Relaxed point defects in Cu2In2Se3S (C2)

Each is one defect in a periodic cell, named by the atoms that it adds and removes. Nearby atoms may have rearranged, and its site needn't be the most stable one. Unless it was free, the lattice is the bulk crystal's, which may come from another functional.

Se in place of one Cu atom (Cu11In12S6Se19, charge +1), loosely relaxed in r2SCAN:
48
Lattice="3.8827 -8.5892 5.1412 3.8827 8.5892 5.1412 -5.112 0 10.2705" pbc="T T T"
Se 1.201 4.219 4.042
Se 1.428 -1.661 4.076
Se -0.044 0.467 4.062
Se 3.879 7.251 5.135
Se 3.879 1.532 5.169
Cu 2.09 2.988 5.929
Cu 2.02 -3.016 6.017
Se 0.238 1.511 6.427
In 4.592 -5.761 7.046
In 4.482 5.596 7.043
In 4.473 -0.147 7.076
S 2.488 -7.144 7.367
S 2.586 -1.668 7.744
S 2.605 4.148 7.778
In 0.563 -5.805 8.368
In 0.672 -0.203 8.408
In 0.649 5.624 8.409
Se 5.041 1.344 9.129
Se -1.391 -1.553 9.165
Se -1.37 4.16 9.151
Cu 3.217 -2.875 9.55
Cu -3.215 -0.002 9.509
Cu 3.214 2.868 9.55
Se 1.315 -4.217 10.282
Se 1.31 1.525 10.266
Se 1.231 7.188 10.356
Cu 5.81 -0.057 10.928
Cu -0.574 -2.87 11.031
Cu -0.578 2.851 11.033
Se 3.983 -1.55 11.421
Se -2.444 1.331 11.368
Se 3.925 4.213 11.422
In 1.851 -5.858 12.227
In 1.981 -0.094 12.2
In 1.846 5.575 12.228
S -0.009 -7.394 12.848
S 0.09 -1.621 12.804
S -0.011 4.038 12.876
In -1.899 -5.853 13.479
In -1.761 -0.064 13.456
In -1.877 5.607 13.47
Se 2.501 1.312 14.341
Cu 0.71 -2.86 14.594
Cu 0.672 2.858 14.69
Se -1.197 -4.167 15.352
Cu 3.244 -0.075 16.213
Se 1.38 -1.553 16.53
Se 1.432 4.221 16.542

Se in place of one In atom (Cu12In11S6Se19, charge +1), relaxed in r2SCAN:
48
Lattice="3.8827 -8.5892 5.1412 3.8827 8.5892 5.1412 -5.112 0 10.2705" pbc="T T T"
Se 1.225 -1.517 4.025
Se 1.186 4.226 4.014
Cu -0.67 -0.024 4.426
Se 3.886 1.543 5.149
Se 3.871 7.258 5.136
Cu 1.986 2.935 5.84
Cu 2.025 -2.872 5.886
Se 0.122 1.371 6.255
Se 4.435 -6.015 7.012
In 4.51 -0.094 7.095
In 4.524 5.621 7.066
S 2.597 -1.604 7.71
S 2.612 4.106 7.693
S 2.517 -7.453 7.778
In 0.67 -5.809 8.338
In 0.686 -0.094 8.335
In 0.714 5.622 8.328
Se -1.328 4.225 9.134
Se -1.342 -1.507 9.161
Se 5.104 1.368 9.18
Cu 3.252 -2.863 9.504
Cu -3.198 0.009 9.528
Cu 3.228 2.876 9.505
Se 1.326 -4.186 10.271
Se 1.323 1.529 10.285
Se 1.301 7.251 10.285
Cu -0.573 -2.859 11.029
Cu -0.544 2.886 11.022
Cu 5.855 0.005 11.068
Se -2.387 1.372 11.337
Se 3.993 -1.515 11.38
Se 3.997 4.232 11.385
In 1.951 -5.834 12.2
In 1.952 -0.118 12.218
In 1.956 5.624 12.218
S 0.031 -1.627 12.84
S 0.047 -7.343 12.851
S 0.055 4.102 12.855
In -1.854 -5.815 13.486
In -1.859 -0.09 13.487
In -1.867 5.615 13.462
Se 2.543 1.342 14.297
Cu 0.683 -2.845 14.647
Cu 0.679 2.864 14.663
Se -1.185 -4.142 15.417
Cu 3.296 0.022 16.183
Se 1.432 -1.494 16.538
Se 1.446 4.213 16.53

Cu in place of one S atom (Cu13In12S5Se18, charge +1), relaxed in r2SCAN:
48
Lattice="3.8827 -8.5892 5.1412 3.8827 8.5892 5.1412 -5.112 0 10.2705" pbc="T T T"
Se 1.24 -1.488 3.989
Se 1.183 4.227 3.995
Cu -0.582 -0.204 4.735
Se 3.9 -4.203 5.215
Cu 1.997 -2.852 5.892
Cu 2.025 2.943 5.85
Se 0.152 -4.37 6.291
Se 0.149 1.429 6.29
In 4.496 -0.073 7.045
In 4.512 5.595 7.077
In 4.302 -5.98 7.162
Cu 2.599 -7.875 7.674
S 2.601 -1.586 7.702
S 2.606 4.107 7.714
In 0.916 -5.988 8.265
In 0.715 -0.068 8.375
In 0.7 5.599 8.357
Se 5.064 1.423 9.127
Se -1.326 -1.476 9.174
Se -1.353 4.232 9.166
Cu 3.192 -2.862 9.506
Cu -3.136 0.077 9.512
Cu 3.194 2.941 9.575
Se 1.298 -4.212 10.21
Se 1.315 1.563 10.32
Se 1.265 7.279 10.295
Cu 5.766 -0.255 10.635
Cu -0.567 -2.856 11.023
Cu -0.58 2.897 11.059
Se 3.951 -1.514 11.43
Se -2.48 1.427 11.391
In 1.935 -5.776 12.192
In 1.928 -0.063 12.275
In 2.007 5.618 12.25
S 0.052 -7.314 12.846
S 0.047 -1.641 12.845
S 0.051 4.153 12.845
In -1.83 -0.06 13.419
In -1.899 5.624 13.444
In -1.83 -5.78 13.507
Se 2.583 1.425 14.298
Cu 0.687 2.897 14.631
Cu 0.657 -2.852 14.672
Se -1.211 1.562 15.374
Se -1.16 7.275 15.406
Cu 3.241 0.078 16.176
Se 1.43 -1.475 16.519
Se 1.45 4.227 16.533

Cu in place of one S atom (Cu13In12S5Se18, charge -1), loosely relaxed in r2SCAN:
48
Lattice="3.8827 -8.5892 5.1412 3.8827 8.5892 5.1412 -5.112 0 10.2705" pbc="T T T"
In 0.389 1.975 2.444
Se 1.454 -1.642 4.092
Cu -0.19 -0.006 4.516
Se 3.779 1.576 5.111
Se 3.965 -4.495 5.446
Cu 1.954 3.013 5.892
Cu 2.144 -3.038 5.985
Se 0.145 1.435 6.361
In 4.497 -0.045 7.014
In 4.515 5.662 7.122
S 2.617 -1.587 7.697
S 2.598 4.158 7.729
Cu 2.139 -8.084 7.942
In 0.616 -6.104 8.081
In 0.666 5.643 8.311
In 0.724 -0.089 8.401
Se 5.016 -4.4 9.119
Se 5.044 1.417 9.116
Se -1.356 4.234 9.145
Se -1.345 -1.477 9.151
Cu 3.107 -2.944 9.465
Cu -3.152 0.099 9.535
Cu 3.178 2.938 9.562
Se 1.392 7.545 10.009
Se 1.201 -4.299 10.126
Se 1.335 1.533 10.339
Cu 5.716 -0.238 10.681
Cu -0.566 -2.879 11.021
Cu -0.543 2.932 11.049
Se 3.874 -1.557 11.348
Se -2.376 1.397 11.42
Se 3.928 4.335 11.369
In 1.889 -5.765 12.142
In 1.953 5.816 12.095
In 1.911 -0.098 12.315
S 0.031 -7.327 12.835
S 0.035 4.273 12.791
S 0.075 -1.733 12.883
In -1.757 -0.112 13.402
In -1.979 5.613 13.472
In -1.823 -5.76 13.588
Se 2.259 1.452 14.339
Cu 0.49 3.05 14.648
Cu 0.547 -2.961 14.781
Se -1.203 7.281 15.416
Cu 3.259 0.123 16.1
Se 1.435 -1.475 16.527
Se 1.416 4.231 16.579

Cu in place of one Se atom (Cu13In12S6Se17, charge +1), relaxed in r2SCAN:
48
Lattice="3.8827 -8.5892 5.1412 3.8827 8.5892 5.1412 -5.112 0 10.2705" pbc="T T T"
Se 1.292 -1.473 4
Se 1.176 4.149 3.958
Cu -0.625 -0.021 4.369
Se 3.88 -4.231 5.224
Se 3.828 7.234 5.175
Cu 1.983 -2.848 5.894
Cu 1.994 2.873 5.865
Se 0.103 1.356 6.261
In 4.774 -6.039 6.983
In 4.484 -0.08 7.035
In 4.494 5.61 7.128
S 2.689 -7.355 7.697
S 2.602 -1.62 7.723
S 2.577 4.078 7.72
In 0.783 -5.834 8.308
In 0.71 -0.088 8.33
In 0.693 5.591 8.397
Se 5.041 1.337 9.187
Se -1.32 -1.482 9.267
Cu -3.325 -0.215 9.282
Cu 3.246 -2.866 9.517
Cu 3.202 2.885 9.563
Se 1.337 -4.192 10.282
Se 1.287 1.503 10.34
Se 1.34 7.268 10.3
Cu -2.242 1.282 10.967
Cu -0.434 2.999 10.993
Cu -0.537 -2.906 11.117
Cu 5.814 0.019 11.091
Se 3.991 -1.556 11.429
Se 3.974 4.263 11.418
In 1.946 -5.842 12.212
In 1.971 -0.147 12.294
In 1.936 5.659 12.272
S -0.001 -7.312 12.87
S 0.012 -1.595 12.868
S 0.028 4.121 12.887
In -1.916 0.074 13.245
In -1.935 -5.794 13.535
In -1.931 5.612 13.483
Se 2.445 -4.381 14.347
Se 2.589 1.393 14.306
Cu 0.567 -2.826 14.687
Cu 0.681 2.865 14.679
Se -1.239 1.541 15.355
Cu 3.314 0.018 16.182
Se 1.433 -1.488 16.541
Se 1.425 4.217 16.557

Cu in place of one Se atom (Cu13In12S6Se17, charge -1), loosely relaxed in r2SCAN:
48
Lattice="3.8827 -8.5892 5.1412 3.8827 8.5892 5.1412 -5.112 0 10.2705" pbc="T T T"
Se 1.406 -1.17 3.813
Cu -0.633 0.014 4.329
Se 3.67 -4.09 5.135
Se 3.832 1.557 5.118
Se 3.793 7.226 5.109
Cu 1.912 -2.542 5.748
Cu 1.971 2.959 5.832
Se 0.098 -4.17 6.253
Se 0.074 1.393 6.259
In 4.544 -6.139 6.683
In 4.474 -0.067 7.006
In 4.506 5.75 7.168
S 2.493 -7.36 7.699
S 2.569 -1.577 7.723
S 2.619 4.121 7.705
In 0.685 -5.763 8.268
In 0.713 -0.011 8.364
In 0.603 5.421 8.503
Se 4.994 -4.542 8.965
Se 5.11 1.307 9.171
Se -1.369 -1.347 9.281
Cu -3.398 -0.065 9.324
Se -1.475 3.869 9.421
Cu 3.224 -2.929 9.451
Cu 3.377 2.965 9.511
Se 1.279 -4.179 10.281
Se 1.581 1.485 10.322
Se 1.319 7.26 10.257
Cu -2.303 1.683 10.768
Cu -0.567 -2.808 11.123
Cu 5.755 -0.074 11.1
Cu -0.203 2.645 11.348
Se 4.013 -1.728 11.463
In 1.88 -5.846 12.211
In 2.049 -0.24 12.271
In 1.918 5.751 12.307
S -0.081 -7.313 12.758
S 0.136 -1.653 12.928
In -1.535 0.426 12.901
S 0.066 4.173 12.947
In -1.936 -5.739 13.493
In -2.01 5.549 13.473
Se 2.529 1.407 14.257
Cu 0.601 -2.994 14.713
Cu 0.633 2.871 14.751
Cu 3.26 -0.016 16.091
Se 1.403 -1.536 16.516
Se 1.4 4.299 16.545

Cu in place of one Se atom (Cu13In12S6Se17, charge -3), loosely relaxed in r2SCAN:
48
Lattice="3.8827 -8.5892 5.1412 3.8827 8.5892 5.1412 -5.112 0 10.2705" pbc="T T T"
Se 1.38 -1.314 3.941
Cu -0.682 -0.091 4.379
Se 3.712 7.199 5.095
Se 3.855 -4.175 5.163
Se 3.889 1.544 5.329
Cu 1.959 -2.771 5.815
Cu 1.915 2.919 5.815
Se 0.053 1.355 6.272
In 4.717 -6.345 6.601
In 4.49 -0.195 7.12
In 4.51 5.767 7.14
S 2.609 4.152 7.637
S 2.586 -7.413 7.732
S 2.486 -1.624 7.722
In 0.754 -5.808 8.188
In 0.577 -0.072 8.421
In 0.678 5.587 8.43
Se 4.962 -4.613 8.934
Se 5.145 1.299 9.16
Se -1.316 4.002 9.265
Cu 3.192 -3.015 9.399
Cu 3.322 2.89 9.364
Cu -3.732 0.267 9.494
Se -1.531 -0.792 9.771
Se 1.194 -4.179 10.25
Se 1.523 1.528 10.29
Se 1.344 7.157 10.339
Cu -2.108 1.174 11.025
Cu -0.621 -2.68 11.124
Cu 5.723 -0.047 11.126
Cu -0.269 2.86 11.14
Se 4.107 4.159 11.23
Se 3.952 -1.686 11.355
In 1.875 -5.826 12.183
In 1.999 -0.192 12.226
S -0.121 -7.275 12.673
In 2.227 5.746 12.654
S 0.036 4.083 12.945
S 0.201 -1.695 13.012
In -1.557 0.297 13.267
In -1.931 -5.699 13.476
In -1.976 5.418 13.488
Se 2.567 1.383 14.236
Cu 0.65 2.815 14.728
Cu 0.741 -3.02 14.76
Cu 3.312 -0.074 16.051
Se 1.398 4.326 16.516
Se 1.448 -1.571 16.588

Cu in place of one In atom (Cu13In11S6Se18, charge -2), loosely relaxed in r2SCAN:
48
Lattice="3.8827 -8.5892 5.1412 3.8827 8.5892 5.1412 -5.112 0 10.2705" pbc="T T T"
Se 1.241 -1.509 4.026
Cu -0.642 0.037 4.326
Se 3.861 1.528 5.127
Se 3.952 -4.297 5.303
Cu 1.958 2.947 5.822
Cu 2.071 -2.898 5.873
Se 0.114 1.364 6.25
Cu 4.448 -5.879 7.102
In 4.524 -0.102 7.057
In 4.514 5.645 7.076
S 2.735 -7.282 7.667
S 2.608 -1.618 7.706
S 2.609 4.101 7.697
In 0.818 -5.896 8.29
In 0.697 -0.104 8.331
In 0.696 5.621 8.327
Se 5.03 -4.486 9.014
Se -1.357 -1.49 9.162
Se 5.113 1.347 9.152
Se -1.347 4.233 9.164
Cu 3.285 -2.896 9.485
Cu 3.241 2.868 9.521
Cu -3.209 0.08 9.57
Se 1.321 -4.205 10.259
Se 1.317 1.53 10.281
Se 1.346 7.25 10.277
Cu -0.586 -2.861 11.033
Cu 5.89 0.035 11.085
Cu -0.643 2.819 11.061
Se 3.998 -1.506 11.38
Se -2.599 1.471 11.43
Se 4.009 4.231 11.403
In 1.951 -5.822 12.215
In 1.954 -0.116 12.224
In 1.948 5.599 12.234
S 0.04 -7.336 12.842
S 0.037 -1.618 12.849
S 0.036 4.091 12.843
In -1.898 -0.034 13.358
In -1.961 5.538 13.506
In -1.82 -5.761 13.588
Se 2.574 1.372 14.281
Cu 0.581 -2.878 14.682
Cu 0.673 2.862 14.662
Se -1.232 7.246 15.386
Cu 3.315 0.008 16.168
Se 1.451 -1.523 16.54
Se 1.43 4.2 16.559

Cu in place of one In atom (Cu13In11S6Se18, charge -1, atomic moments summing to 0.9 μB), relaxed in r2SCAN:
48
Lattice="3.8827 -8.5892 5.1412 3.8827 8.5892 5.1412 -5.112 0 10.2705" pbc="T T T"
Se 1.164 4.095 3.87
Se 1.241 -1.516 4.023
Cu -0.639 0.024 4.323
Se 3.873 1.536 5.127
Se 3.945 -4.287 5.297
Cu 1.962 2.939 5.823
Cu 2.07 -2.881 5.881
Se 0.113 1.366 6.246
Cu 4.45 -5.867 7.086
In 4.524 -0.092 7.062
In 4.514 5.628 7.076
S 2.758 -7.302 7.653
S 2.614 -1.618 7.719
S 2.598 4.1 7.701
In 0.831 -5.891 8.276
In 0.692 -0.1 8.327
In 0.693 5.623 8.336
Se -1.36 -1.487 9.173
Se 5.096 1.349 9.167
Se -1.366 4.235 9.167
Cu 3.292 -2.917 9.486
Cu 3.224 2.871 9.531
Cu -3.205 0.068 9.582
Se 1.327 -4.209 10.254
Se 1.296 1.532 10.288
Se 1.345 7.26 10.276
Cu -0.575 -2.865 11.029
Cu 5.885 0.017 11.085
Cu -0.649 2.825 11.061
Se 4 -1.518 11.373
Se -2.603 1.47 11.432
Se 4.014 4.239 11.399
In 1.944 -5.831 12.218
In 1.96 -0.112 12.225
In 1.948 5.61 12.234
S 0.031 -1.611 12.841
S 0.036 4.098 12.844
S 0.032 -7.339 12.852
In -1.898 -0.037 13.383
In -1.956 5.554 13.492
In -1.836 -5.768 13.585
Se 2.592 1.377 14.277
Cu 0.577 -2.869 14.674
Cu 0.687 2.861 14.653
Se -1.234 7.239 15.387
Cu 3.314 0.01 16.169
Se 1.445 -1.512 16.531
Se 1.44 4.198 16.558

In in place of one S atom (Cu12In13S5Se18, charge +1), loosely relaxed in r2SCAN:
48
Lattice="3.8827 -8.5892 5.1412 3.8827 8.5892 5.1412 -5.112 0 10.2705" pbc="T T T"
Se 1.295 -1.576 4.027
Cu -0.543 -0.392 4.833
Se 3.921 -4.221 5.223
Se 3.758 1.549 5.157
Cu 2.008 -2.917 5.946
Cu 1.915 2.944 5.884
Se 0.073 1.392 6.274
In 4.674 -6.004 7.069
In 4.466 -0.077 7.057
In 4.483 5.577 7.093
In 2.566 -7.768 7.712
S 2.574 -1.598 7.709
S 2.582 4.088 7.724
In 0.67 5.577 8.34
In 0.468 -5.997 8.371
In 0.689 -0.076 8.372
Se 5.062 -4.352 9.138
Se -1.347 -1.49 9.165
Se 5.089 1.387 9.151
Se -1.366 4.217 9.158
Cu 3.137 -2.907 9.482
Cu -3.148 0.088 9.521
Cu 3.259 2.944 9.564
Se 1.23 -4.224 10.211
Se 1.413 1.545 10.272
Se 1.204 7.282 10.271
Cu 5.701 -0.405 10.576
Cu -0.598 -2.858 11.031
Cu -0.412 2.952 11
Se -2.189 1.373 11.331
Se 3.86 -1.578 11.406
Se 3.97 4.242 11.448
In 1.884 -5.78 12.184
In 1.95 5.645 12.237
In 1.862 -0.082 12.259
S 0.021 4.172 12.848
S 0.026 -7.329 12.858
S 0.024 -1.675 12.855
In -1.815 -0.077 13.444
In -1.838 -5.779 13.52
In -1.912 5.644 13.467
Se 2.23 1.364 14.38
Cu 0.647 -2.861 14.683
Cu 0.469 2.966 14.698
Se -1.15 7.276 15.425
Cu 3.208 0.09 16.188
Se 1.396 -1.484 16.539
Se 1.415 4.222 16.548

In in place of one S atom (Cu12In13S5Se18, charge +3), relaxed in r2SCAN:
48
Lattice="3.8827 -8.5892 5.1412 3.8827 8.5892 5.1412 -5.112 0 10.2705" pbc="T T T"
Se 1.228 -1.54 3.979
Se 1.183 4.247 4.025
Cu -0.583 -0.366 4.867
Se 3.836 1.547 5.123
Se 3.864 -4.149 5.157
Cu 1.956 -2.858 5.914
Cu 1.968 2.903 5.859
Se 0.103 1.393 6.279
In 4.573 -5.806 7.049
In 4.466 -0.089 7.051
In 4.483 5.536 7.069
In 2.581 -7.904 7.706
S 2.573 -1.594 7.71
S 2.579 4.057 7.715
In 0.587 -5.816 8.388
In 0.685 -0.087 8.38
In 0.676 5.54 8.371
Se -1.349 -1.501 9.193
Se 5.056 1.383 9.155
Se -1.392 4.207 9.178
Cu 3.183 -2.862 9.504
Cu -3.15 0.058 9.504
Cu 3.196 2.905 9.57
Se 1.286 -4.16 10.275
Se 1.325 1.548 10.308
Se 1.188 7.249 10.306
Cu 5.736 -0.383 10.558
Cu -0.544 2.885 11.033
Cu -0.6 -2.855 11.052
Se -2.385 1.383 11.348
Se 3.973 4.239 11.411
Se 3.922 -1.552 11.452
In 1.901 -5.807 12.212
In 1.892 -0.078 12.262
In 1.94 5.624 12.274
S 0.023 -7.335 12.857
S 0.025 -1.65 12.859
S 0.021 4.117 12.851
In -1.844 -0.077 13.439
In -1.893 5.629 13.436
In -1.861 -5.81 13.494
Se 2.432 1.378 14.355
Cu 0.655 -2.848 14.667
Cu 0.593 2.886 14.665
Se -1.135 7.248 15.405
Cu 3.207 0.065 16.201
Se 1.403 -1.49 16.52
Se 1.438 4.207 16.526

In in place of one S atom (Cu12In13S5Se18, charge -1), loosely relaxed in r2SCAN:
48
Lattice="3.8827 -8.5892 5.1412 3.8827 8.5892 5.1412 -5.112 0 10.2705" pbc="T T T"
Se 1.398 -1.624 4.062
Cu -0.468 -0.489 4.928
Se 3.764 1.546 5.181
Cu 1.918 2.957 5.892
Cu 2.082 -2.964 5.971
Se 0.069 1.394 6.275
In 4.475 -0.084 7.076
In 4.461 5.682 7.077
In 4.331 -6.031 7.218
In 2.561 -8.197 7.719
S 2.576 -1.602 7.715
S 2.575 4.157 7.706
In 0.822 -6.004 8.231
In 0.68 -0.085 8.366
In 0.695 5.688 8.352
Se -1.329 4.254 9.144
Se 5.076 -4.307 9.163
Se -1.366 -1.46 9.188
Se 5.079 1.4 9.166
Cu 3.091 -2.943 9.469
Cu -3.159 0.138 9.531
Cu 3.234 2.98 9.529
Se 1.178 -4.197 10.233
Se 1.399 1.551 10.253
Se 1.212 7.25 10.405
Cu 5.651 -0.486 10.497
Cu -0.484 2.891 10.97
Cu -0.626 -2.817 11.068
Se 3.771 -1.613 11.373
Se -2.347 1.446 11.369
Se 3.956 4.29 11.413
In 1.887 -5.738 12.169
In 1.903 -0.018 12.293
In 1.93 5.582 12.308
S 0.022 4.064 12.849
S 0.021 -7.285 12.852
S 0.027 -1.585 12.856
In -1.849 -0.018 13.409
In -1.893 5.572 13.392
In -1.847 -5.74 13.537
Se 2.395 1.452 14.328
Cu 0.673 -2.823 14.643
Cu 0.532 2.892 14.727
Se -1.158 7.231 15.289
Se -1.127 -4.216 15.481
Cu 3.194 0.146 16.171
Se 1.409 -1.459 16.52
Se 1.378 4.253 16.559

In in place of one S atom (Cu12In13S5Se18, charge +2, atomic moments summing to 0.8 μB), relaxed in r2SCAN:
48
Lattice="3.8827 -8.5892 5.1412 3.8827 8.5892 5.1412 -5.112 0 10.2705" pbc="T T T"
Se 1.259 -1.55 3.99
Cu -0.565 -0.39 4.862
Se 3.785 1.551 5.147
Se 3.884 -4.176 5.186
Cu 1.968 -2.87 5.916
Cu 1.931 2.939 5.858
Se 0.089 1.39 6.276
In 4.616 -5.91 7.046
In 4.471 -0.09 7.053
In 4.481 5.553 7.077
In 2.577 -7.825 7.717
S 2.571 -1.593 7.706
S 2.579 4.071 7.718
In 0.541 -5.917 8.389
In 0.684 -0.084 8.378
In 0.678 5.559 8.359
Se 5.055 -4.34 9.137
Se -1.346 -1.503 9.178
Se 5.071 1.382 9.157
Se -1.381 4.219 9.16
Cu 3.155 -2.874 9.495
Cu -3.139 0.074 9.511
Cu 3.22 2.923 9.57
Se 1.259 -4.193 10.248
Se 1.363 1.547 10.294
Se 1.195 7.255 10.301
Cu 5.735 -0.393 10.573
Cu -0.6 -2.861 11.043
Cu -0.487 2.926 11.007
Se -2.278 1.38 11.336
Se 3.9 -1.562 11.43
Se 3.976 4.235 11.433
In 1.893 -5.795 12.198
In 1.882 -0.078 12.269
In 1.95 5.623 12.26
S 0.023 4.138 12.846
S 0.026 -7.332 12.859
S 0.027 -1.662 12.856
In -1.825 -0.073 13.437
In -1.9 5.626 13.449
In -1.848 -5.795 13.51
Se 2.325 1.378 14.375
Cu 0.65 -2.852 14.677
Cu 0.523 2.924 14.687
Se -1.132 7.257 15.406
Cu 3.212 0.076 16.197
Se 1.406 -1.492 16.534
Se 1.426 4.211 16.539

In in place of one Se atom (Cu12In13S6Se17, charge +1), loosely relaxed in r2SCAN:
48
Lattice="3.8827 -8.5892 5.1412 3.8827 8.5892 5.1412 -5.112 0 10.2705" pbc="T T T"
Se 1.23 -1.38 3.975
Se 1.151 4.134 3.968
Cu -0.697 0.018 4.371
Se 3.714 -4.051 5.111
Se 3.853 1.49 5.143
Se 3.856 7.26 5.148
Cu 1.857 -2.705 5.879
Cu 1.991 2.882 5.873
Se 0.098 1.364 6.256
In 4.469 -5.832 6.871
In 4.491 -0.09 7.089
In 4.514 5.651 7.137
S 2.579 -7.337 7.713
S 2.587 -1.615 7.736
S 2.609 4.087 7.707
In 0.69 -5.824 8.313
In 0.717 -0.072 8.32
In 0.716 5.59 8.39
Cu -3.326 -0.217 9.154
Se 5.081 1.339 9.204
Se -1.353 4.14 9.223
Se -1.317 -1.471 9.258
Cu 3.233 -2.878 9.516
Cu 3.251 2.888 9.538
Se 1.319 -4.19 10.258
Se 1.419 1.455 10.332
Se 1.318 7.269 10.304
Cu -0.214 3.02 10.961
Cu -0.558 -2.891 11.112
Cu 5.826 0.001 11.095
In -2.278 1.306 11.083
Se 4.042 -1.586 11.415
Se 3.952 4.286 11.405
In 1.946 -5.824 12.182
In 2.024 -0.204 12.3
In 1.921 5.655 12.269
S -0.026 -7.268 12.802
S 0.234 -1.804 12.931
S 0.029 4.101 12.902
In -1.641 -0.18 13.372
In -1.948 -5.756 13.502
In -1.952 5.584 13.508
Se 2.53 1.374 14.31
Cu 0.619 2.829 14.708
Cu 0.673 -2.951 14.821
Cu 3.29 0.007 16.166
Se 1.409 4.24 16.517
Se 1.44 -1.501 16.582

In in place of one Se atom (Cu12In13S6Se17, charge +3), relaxed in r2SCAN:
48
Lattice="3.8827 -8.5892 5.1412 3.8827 8.5892 5.1412 -5.112 0 10.2705" pbc="T T T"
Se 1.215 -1.525 4.024
Se 1.201 4.17 4.039
Cu -0.655 -0.019 4.38
Se 3.863 -4.159 5.167
Se 3.879 7.255 5.154
Cu 1.959 -2.858 5.905
Cu 2.028 2.837 5.891
Se 0.13 1.341 6.238
In 4.518 -5.852 7.063
In 4.543 -0.11 7.095
In 4.532 5.582 7.071
S 2.632 -7.381 7.71
S 2.637 -1.648 7.713
S 2.622 4.069 7.71
In 0.718 -5.855 8.317
In 0.742 -0.117 8.286
In 0.752 5.605 8.344
Cu -3.283 -0.288 9.147
Se -1.271 -1.538 9.225
Se 5.079 1.338 9.205
Se -1.367 4.21 9.163
Cu 3.259 -2.878 9.519
Cu 3.234 2.861 9.539
Se 1.359 -4.206 10.246
Se 1.35 1.468 10.303
Se 1.344 7.247 10.289
In -2.168 1.28 10.949
Cu -0.255 3.085 10.922
Cu -0.512 -2.95 11.078
Cu 5.841 0.002 11.077
Se 4.03 -1.556 11.387
Se 3.988 4.225 11.394
In 1.978 -5.839 12.169
In 1.95 5.616 12.23
In 2.014 -0.167 12.282
S 0.024 -7.301 12.838
S 0.112 -1.719 12.852
S 0.05 4.089 12.893
In -1.923 -5.797 13.515
In -1.778 -0.207 13.539
In -1.897 5.6 13.482
Se 2.569 1.344 14.323
Cu 0.66 -2.868 14.715
Cu 0.689 2.822 14.68
Se -1.209 1.519 15.406
Cu 3.347 -0.004 16.19
Se 1.472 -1.508 16.547
Se 1.462 4.194 16.521

In in place of one Se atom (Cu12In13S6Se17, charge -1), relaxed in r2SCAN:
48
Lattice="3.8827 -8.5892 5.1412 3.8827 8.5892 5.1412 -5.112 0 10.2705" pbc="T T T"
Se 1.157 -1.484 3.941
Se 1.25 4.106 4.061
Cu -0.684 0.006 4.444
In 3.88 -3.542 5.136
Se 3.88 1.459 5.14
Cu 2.019 2.83 5.936
Cu 1.618 -2.532 6.02
Se 0.123 1.341 6.292
In 4.349 -5.752 6.86
In 4.535 5.536 7.022
In 4.506 -0.128 7.107
S 2.609 4.074 7.736
S 2.574 -7.447 7.751
S 2.557 -1.602 7.818
In 0.74 -5.903 8.341
In 0.69 5.578 8.33
In 0.629 -0.096 8.404
Se -1.362 -1.576 9.18
Se 5.11 1.308 9.152
Se -1.397 4.189 9.162
Cu 3.275 -2.972 9.505
Cu -3.191 -0.007 9.509
Cu 3.271 2.826 9.503
Se 1.324 -4.25 10.276
Se 1.322 1.578 10.269
Se 1.335 7.193 10.276
Cu -0.625 -2.968 11.041
Cu 5.846 -0.014 11.04
Cu -0.624 2.82 11.04
Se 4.01 -1.579 11.366
Se -2.474 1.316 11.401
Se 4.042 4.182 11.39
In 2.024 -0.088 12.137
In 1.908 -5.902 12.214
In 1.957 5.569 12.223
S 0.099 -1.591 12.72
S 0.068 -7.438 12.804
S 0.036 4.069 12.807
In -1.848 -0.121 13.434
In -1.887 5.538 13.521
In -1.72 -5.75 13.691
Se 2.526 1.338 14.26
Cu 1.016 -2.53 14.527
Cu 0.63 2.83 14.611
Se -1.231 7.228 15.408
Cu 3.36 0.01 16.102
Se 1.4 4.108 16.486
Se 1.513 -1.475 16.601

In in place of one Se atom (Cu12In13S6Se17, charge +2, atomic moments summing to 0.7 μB), relaxed in r2SCAN:
48
Lattice="3.8827 -8.5892 5.1412 3.8827 8.5892 5.1412 -5.112 0 10.2705" pbc="T T T"
Se 1.238 -1.471 4.002
Se 1.193 4.146 4.001
Cu -0.654 -0.008 4.379
Se 3.792 -4.102 5.135
Se 3.883 7.255 5.155
Cu 1.914 -2.786 5.901
Cu 2.022 2.855 5.88
Se 0.131 1.346 6.25
In 4.51 -5.835 6.963
In 4.532 -0.108 7.087
In 4.54 5.605 7.102
S 2.63 -7.368 7.711
S 2.631 -1.641 7.731
S 2.629 4.073 7.704
In 0.725 -5.852 8.312
In 0.743 -0.109 8.301
In 0.756 5.599 8.36
Cu -3.287 -0.259 9.144
Se -1.281 -1.517 9.234
Se 5.09 1.334 9.197
Se -1.335 4.173 9.18
Cu 3.262 -2.891 9.521
Cu 3.242 2.859 9.532
Se 1.353 -4.211 10.249
Se 1.383 1.449 10.318
Se 1.345 7.255 10.298
Cu -0.238 3.041 10.936
In -2.228 1.28 11.036
Cu -0.523 -2.936 11.086
Cu 5.846 0.004 11.083
Se 4.053 -1.574 11.396
Se 3.982 4.235 11.395
In 1.975 -5.842 12.172
In 1.951 5.619 12.245
In 2.03 -0.198 12.288
S 0.012 -7.296 12.81
S 0.192 -1.783 12.887
S 0.05 4.082 12.894
In -1.702 -0.21 13.44
In -1.92 -5.787 13.504
In -1.906 5.586 13.5
Se 2.561 1.356 14.307
Cu 0.654 2.812 14.693
Cu 0.684 -2.93 14.76
Se -1.23 1.486 15.406
Cu 3.319 -0.005 16.167
Se 1.447 4.202 16.514
Se 1.467 -1.522 16.563
